Relaxed structures from a DFT study of interstitial H near the interface of pseudomorphic Si0.5Ge0.5 on Si(001)

They can include metastable forms and reference structures, such as a clean host or a free molecule. Learned potentials proposed many of the starting structures, and made any amorphous part.

A periodic cell (Ge120HSi360, net moment 1 μB), relaxed in HSE06:
481
Lattice="12.174 12.174 0 -12.174 12.174 0 0 0 33.1968" pbc="T T T"
Si -0.584 1.823 0.678
Ge -1.831 5.478 0.672
Ge 1.835 6.678 0.725
Si -6.713 7.972 0.691
Si 5.463 7.972 0.691
Ge -3.061 9.168 0.705
Ge 9.113 9.168 0.706
Ge 0.626 10.315 0.705
Si -7.908 11.577 0.729
Si 4.265 11.578 0.731
Ge -4.269 12.775 0.693
Ge 7.906 12.775 0.695
Si -0.591 13.999 0.683
Si -9.131 15.199 0.735
Si 3.04 15.2 0.738
Si -5.504 16.444 0.673
Si 6.668 16.447 0.677
Ge -1.833 17.65 0.671
Ge 1.83 18.847 0.719
Ge 0.626 22.488 0.703
Ge 0.024 0.025 2.114
Ge -1.179 3.633 2.102
Si 2.412 4.818 2.115
Ge -6.104 6.117 2.056
Ge 6.071 6.115 2.053
Ge -2.389 7.323 2.134
Si 1.228 8.503 2.131
Si -7.283 9.769 2.098
Si 4.892 9.769 2.099
Si -3.699 10.966 2.129
Si 8.475 10.967 2.129
Ge 0.023 12.2 2.116
Si -8.523 13.385 2.114
Si 3.65 13.385 2.115
Ge -4.929 14.631 2.111
Ge 7.245 14.632 2.112
Ge -1.183 15.808 2.105
Si 2.409 16.993 2.116
Ge -2.39 19.496 2.133
Si 1.226 20.673 2.127
Si 0.626 4.261 3.523
Ge 4.228 5.478 3.502
Ge -4.278 6.735 3.53
Si -0.537 7.882 3.522
Ge -9.119 9.154 3.51
Ge 3.057 9.156 3.513
Si -5.495 10.367 3.513
Si 6.679 10.368 3.513
Ge -1.86 11.56 3.511
Ge 10.315 11.56 3.51
Si -10.311 12.792 3.516
Si 1.862 12.793 3.517
Si -6.733 13.967 3.52
Si 5.44 13.967 3.52
Ge -3.053 15.221 3.526
Ge 9.124 15.22 3.524
Si 0.623 16.435 3.524
Ge 4.226 17.653 3.502
Ge -4.279 18.908 3.529
Si -0.538 20.055 3.521
Ge 1.222 2.43 4.945
Si 0.024 6.067 4.888
Si 3.645 7.309 4.901
Si -4.892 8.569 4.897
Si 7.282 8.568 4.896
Ge -1.182 9.703 4.908
Si -9.708 11.009 4.905
Si 2.466 11.011 4.907
Si -6.097 12.175 4.9
Si 6.077 12.175 4.9
Ge 1.221 14.605 4.946
Ge -7.315 15.795 4.945
Ge 4.859 15.795 4.945
Si 0.022 18.241 4.889
Si 3.644 19.483 4.902
Ge -1.182 21.877 4.907
Ge -3.68 4.877 4.967
Ge -2.454 13.389 4.995
Ge 9.721 13.389 4.994
Ge -3.682 17.051 4.969
Ge -1.78 5.479 6.348
Ge 1.843 6.662 6.313
Ge -6.702 7.905 6.29
Ge 5.472 7.906 6.291
Ge -3.055 9.091 6.323
Ge 0.644 10.424 6.336
Si -7.909 11.6 6.277
Si 4.265 11.601 6.278
Si -4.331 12.793 6.329
Si 7.844 12.793 6.328
Ge -1.781 17.653 6.349
Ge 1.842 18.836 6.313
Ge -3.055 21.265 6.323
Ge 0.644 22.598 6.335
Si -0.6 1.817 6.376
Si 3.034 3.058 6.367
Si -0.6 13.991 6.377
Si 3.034 15.232 6.367
Si -5.492 16.394 6.357
Si 6.683 16.394 6.355
Si -1.182 3.626 7.724
Si 2.463 4.851 7.748
Ge 1.201 8.526 7.737
Ge -7.324 9.781 7.699
Ge 4.85 9.781 7.699
Ge -3.626 10.99 7.722
Ge 8.548 10.99 7.722
Ge -8.518 13.391 7.745
Ge 3.656 13.391 7.745
Si -4.916 14.589 7.717
Si 7.259 14.589 7.716
Si -1.183 15.801 7.725
Si 2.463 17.025 7.748
Ge 1.2 20.699 7.736
Si 0.006 0.042 7.786
Si -2.456 7.279 7.757
Si 0.007 12.216 7.786
Ge -6.094 18.226 7.754
Ge 6.081 18.226 7.753
Si -2.457 19.453 7.758
Si -4.253 6.693 9.123
Ge -5.475 10.37 9.149
Si -1.793 11.548 9.14
Si 10.381 11.549 9.14
Si -6.691 14.04 9.146
Si 5.484 14.041 9.146
Ge -3.047 15.188 9.076
Ge 9.129 15.188 9.074
Si -4.253 18.867 9.124
Ge 0.629 4.238 9.158
Si 4.244 5.442 9.152
Ge -0.649 7.903 9.181
Ge -9.141 9.152 9.178
Ge 3.034 9.153 9.18
Ge 6.699 10.37 9.15
Si -10.356 12.796 9.161
Si 1.819 12.795 9.161
Ge 0.63 16.412 9.158
Si 4.245 17.616 9.151
Ge -0.649 20.077 9.181
Ge -3.656 4.868 10.513
Si -9.774 10.999 10.532
Si 2.401 11.001 10.535
Ge -2.436 13.355 10.549
Ge 9.738 13.356 10.549
Si -7.342 15.814 10.535
Si 4.834 15.814 10.534
Ge -3.659 17.042 10.515
Si 1.267 2.416 10.572
Si 0.037 6.076 10.561
Ge 3.66 7.263 10.581
Ge -4.86 8.497 10.562
Ge 7.313 8.497 10.563
Si -1.261 9.754 10.552
Ge -6.066 12.238 10.575
Ge 6.109 12.239 10.576
Si 1.269 14.589 10.572
Si 0.037 18.25 10.561
Ge 3.661 19.436 10.58
Si -1.261 21.928 10.552
Ge -1.801 5.491 11.945
Ge 0.585 10.364 11.934
Ge -7.961 11.601 11.946
Ge 6.671 16.39 11.95
Ge -1.801 17.664 11.944
Ge 0.585 22.538 11.934
Ge -0.569 1.804 11.97
Si 1.822 6.633 11.967
Si -6.681 7.88 11.966
Si 5.492 7.881 11.968
Si -3.049 9.185 11.957
Si 9.125 9.184 11.957
Ge 4.215 11.604 11.95
Si -4.237 12.791 12.009
Si 7.938 12.792 12.009
Ge -0.568 13.976 11.968
Si -9.121 15.222 11.958
Si 3.055 15.221 11.957
Ge -5.507 16.392 11.953
Si 1.823 18.807 11.966
Ge 1.218 8.482 13.337
Ge -7.286 9.725 13.335
Ge 4.888 9.726 13.337
Si -8.529 13.428 13.347
Ge 1.219 20.655 13.335
Ge -1.214 3.653 13.41
Si 2.435 4.845 13.363
Ge 6.057 6.073 13.411
Ge -2.481 7.341 13.363
Si -3.612 10.98 13.356
Si 8.562 10.98 13.355
Si -0.014 12.15 13.387
Si 3.649 13.433 13.353
Si -4.84 14.593 13.375
Si 7.336 14.594 13.376
Ge -1.212 15.824 13.406
Si 2.439 17.018 13.36
Ge 6.064 18.245 13.405
Ge -2.482 19.514 13.361
Si -0.017 24.324 13.386
Ge -10.346 12.788 14.742
Ge 1.83 12.787 14.743
Si 0.64 4.272 14.762
Si 4.212 5.446 14.793
Si -4.264 6.66 14.79
Ge -0.631 7.946 14.804
Ge 3.065 9.072 14.792
Ge -5.438 10.375 14.767
Ge 6.737 10.376 14.768
Si -1.816 11.555 14.757
Si 10.356 11.555 14.757
Ge -6.695 13.994 14.767
Ge 5.485 14.002 14.775
Si -3.072 15.232 14.774
Si 9.101 15.236 14.779
Si 0.643 16.442 14.756
Si 4.222 17.617 14.786
Si -4.265 18.832 14.788
Ge -0.63 20.118 14.801
Ge 3.066 21.245 14.79
Ge 1.22 2.463 16.194
Si -3.657 4.861 16.167
Ge 0.012 6.067 16.195
Si 3.655 7.244 16.197
Ge -4.855 8.49 16.191
Ge 7.317 8.489 16.19
Si -1.228 9.785 16.189
Ge -9.729 10.947 16.199
Ge 2.446 10.946 16.202
Si -6.091 12.172 16.194
Si 6.086 12.174 16.195
Ge -2.449 13.388 16.158
Ge 9.724 13.389 16.159
Ge 1.224 14.637 16.193
Si -7.315 15.83 16.165
Si 4.869 15.841 16.176
Si -3.658 17.03 16.159
Ge 0.016 18.237 16.186
Si 3.669 19.413 16.184
Si -1.229 21.958 16.186
Si -5.487 16.419 17.514
Si 6.694 16.44 17.538
Si -1.85 17.621 17.55
Si -0.621 1.828 17.578
Si -1.853 5.453 17.561
Si 1.849 6.693 17.586
Si -6.716 7.887 17.566
Si 5.457 7.883 17.565
Si -3.016 9.138 17.571
Si 0.583 10.351 17.573
Si -7.885 11.565 17.577
Si 4.293 11.563 17.578
Si -4.284 12.767 17.563
Si 7.889 12.773 17.567
Si -0.618 14.002 17.576
Si -9.095 15.225 17.573
Si 3.085 15.223 17.571
Si 1.867 18.854 17.564
Si -3.016 21.308 17.567
Si 0.582 22.523 17.569
Si -1.233 3.647 18.935
Si 2.446 4.864 18.938
Si -2.424 7.298 18.916
Si 1.215 8.524 18.925
Si -7.303 9.726 18.923
Si 4.873 9.723 18.924
Si -3.656 10.951 18.925
Si 8.518 10.95 18.921
Si -0.004 12.178 18.93
Si 12.167 12.176 18.93
Si -8.512 13.39 18.927
Si 3.668 13.389 18.928
Si -4.879 14.607 18.904
Si 7.298 14.613 18.913
Si -1.23 15.819 18.93
Si 2.452 17.035 18.933
Si -6.096 18.221 18.893
Si 6.091 18.251 18.924
Si -2.422 19.463 18.904
Si 1.239 20.683 18.892
Si -4.266 18.827 20.235
Si -0.572 20.047 20.242
Si 0.606 4.257 20.282
Si 4.27 5.471 20.291
Si -4.256 6.698 20.277
Si -0.604 7.901 20.285
Si -9.135 9.133 20.279
Si 3.043 9.134 20.284
Si -5.478 10.337 20.284
Si 6.701 10.338 20.283
Si -1.831 11.563 20.285
Si 10.335 11.566 20.286
Si -10.349 12.784 20.281
Si 1.833 12.781 20.279
Si -6.692 14.002 20.286
Si 5.485 14.005 20.291
Si -3.056 15.203 20.28
Si 9.117 15.214 20.29
Si 0.613 16.423 20.276
Si 4.27 17.649 20.293
Si 1.215 2.434 21.642
Si -3.655 4.876 21.645
Si 0.005 6.082 21.647
Si 3.656 7.305 21.641
Si -4.867 8.518 21.646
Si 7.271 8.457 21.577
Si -1.219 9.732 21.638
Si -9.743 10.959 21.642
Si 2.435 10.957 21.643
Si -6.087 12.17 21.638
Si 6.085 12.168 21.644
Si -2.441 13.383 21.645
Si 1.22 14.601 21.64
Si -3.653 17.031 21.635
Si 0.011 18.245 21.64
Si 3.654 19.482 21.64
Si -1.157 21.884 21.569
Si 9.736 13.391 21.652
Si -7.302 15.822 21.651
Si 4.873 15.829 21.655
Si -2.928 20.955 22.745
Si -0.612 1.835 23.005
Si 3.04 3.046 23.003
Si -1.826 5.48 23.004
Si 1.831 6.693 23.003
Si -6.701 7.93 23.002
Si 5.481 7.909 23.007
Si -3.042 9.128 23.004
Si 0.609 10.338 22.999
Si -7.918 11.574 22.999
Si 4.258 11.573 23.004
Si -4.265 12.776 23.004
Si 7.879 12.871 23.001
Si -0.603 13.972 22.997
Si 3.041 15.219 23.003
Si -5.474 16.43 23.003
Si 6.685 16.479 23.011
Si -1.808 17.594 22.991
Si 1.831 18.866 22.999
Si 0.604 22.519 23.003
H 8.829 10.044 23.681
Si -0.008 0.006 24.357
Si -1.219 3.66 24.368
Si 2.435 4.87 24.364
Si -6.097 6.118 24.371
Si -2.434 7.305 24.365
Si 1.219 8.519 24.361
Si 4.87 9.745 24.355
Si -7.309 9.752 24.359
Si -3.653 10.954 24.364
Si 0.001 12.158 24.362
Si -8.527 13.397 24.361
Si 3.649 13.398 24.365
Si -4.869 14.605 24.363
Si 7.286 14.666 24.375
Si -1.205 15.786 24.361
Si 2.435 17.044 24.363
Si -6.087 18.255 24.362
Si -2.403 19.386 24.369
Si 1.218 20.694 24.356
Si 8.406 11.301 24.623
Si -3.043 3.057 25.731
Si 0.608 4.27 25.725
Si 4.26 5.478 25.723
Si -4.261 6.704 25.727
Si -0.609 7.917 25.725
Si -9.134 9.137 25.716
Si 3.044 9.136 25.718
Si -5.482 10.35 25.721
Si -1.829 11.565 25.724
Si -10.354 12.791 25.719
Si 1.822 12.787 25.721
Si -6.698 14.002 25.719
Si 5.469 14.013 25.727
Si -3.042 15.211 25.721
Si 0.607 16.437 25.721
Si 4.256 17.659 25.725
Si -4.265 18.869 25.719
Si -0.606 20.094 25.719
Si 6.63 10.371 25.789
Si 10.381 11.626 25.793
Si 1.217 2.446 27.083
Si -3.653 4.879 27.09
Si -0.001 6.095 27.087
Si 3.651 7.308 27.075
Si -4.873 8.527 27.083
Si 7.308 8.523 27.083
Si -1.222 9.742 27.086
Si -9.744 10.964 27.073
Si 2.433 10.964 27.078
Si -6.091 12.177 27.078
Si 6.052 12.204 27.12
Si -2.436 13.391 27.087
Si 9.748 13.437 27.129
Si 1.217 14.616 27.081
Si -7.302 15.827 27.081
Si 4.864 15.835 27.087
Si -3.652 17.041 27.08
Si -0.003 18.267 27.081
Si 3.644 19.485 27.077
Si -1.226 21.915 27.087
Si 3.045 3.051 28.44
Si -1.826 5.488 28.449
Si 1.827 6.707 28.443
Si -6.702 7.911 28.434
Si 5.474 7.913 28.434
Si -3.051 9.138 28.446
Si 9.123 9.14 28.45
Si 0.609 10.357 28.436
Si -7.919 11.57 28.434
Si -4.268 12.785 28.44
Si -0.607 14.005 28.441
Si 3.039 15.228 28.445
Si -5.478 16.433 28.442
Si 6.694 16.435 28.447
Si -1.829 17.656 28.44
Si 1.821 18.881 28.442
Si 0.607 22.534 28.436
Si -0.594 1.861 28.472
Si 4.232 11.585 28.467
Si 7.904 12.794 28.452
Si 0.011 0.013 29.803
Si -1.209 3.676 29.825
Si 2.441 4.88 29.8
Si 6.08 6.086 29.796
Si -2.446 7.311 29.803
Si 1.218 8.537 29.798
Si -7.309 9.738 29.785
Si 4.865 9.741 29.789
Si -3.659 10.966 29.804
Si 8.515 10.97 29.808
Si 0.01 12.183 29.801
Si -8.525 13.396 29.796
Si 3.632 13.409 29.819
Si -4.876 14.606 29.806
Si 7.295 14.612 29.817
Si -1.216 15.829 29.801
Si 2.434 17.056 29.802
Si 6.077 18.261 29.799
Si -2.446 19.48 29.799
Si 1.214 20.713 29.798
Si -0.613 7.926 31.147
Si -1.821 11.579 31.149
Si -0.616 20.098 31.146
Si -3.044 3.046 31.164
Si 0.627 4.27 31.17
Si 4.26 5.484 31.17
Si -4.278 6.7 31.16
Si -9.127 9.138 31.156
Si 3.048 9.138 31.159
Si -5.494 10.352 31.151
Si 6.68 10.354 31.154
Si 10.354 11.58 31.15
Si -10.336 12.784 31.172
Si 1.824 12.789 31.184
Si -6.711 14.005 31.165
Si 5.46 14.009 31.174
Si -3.044 15.215 31.157
Si 0.616 16.434 31.158
Si 4.257 17.659 31.172
Si -4.277 18.874 31.158
Si 1.238 2.44 32.533
Si -3.692 4.862 32.508
Si 0.009 6.104 32.493
Si 3.668 7.323 32.522
Si -4.899 8.528 32.511
Si 7.276 8.528 32.511
Si -1.22 9.753 32.497
Si -9.7 10.962 32.529
Si 2.472 10.963 32.53
Si -6.121 12.168 32.513
Si 6.052 12.169 32.515
Si -2.408 13.4 32.518
Si 9.767 13.401 32.52
Si 1.228 14.618 32.54
Si -7.33 15.825 32.536
Si 4.841 15.828 32.542
Si -3.691 17.032 32.502
Si 0.003 18.27 32.485
Si 3.666 19.498 32.521
Si -1.221 21.926 32.496
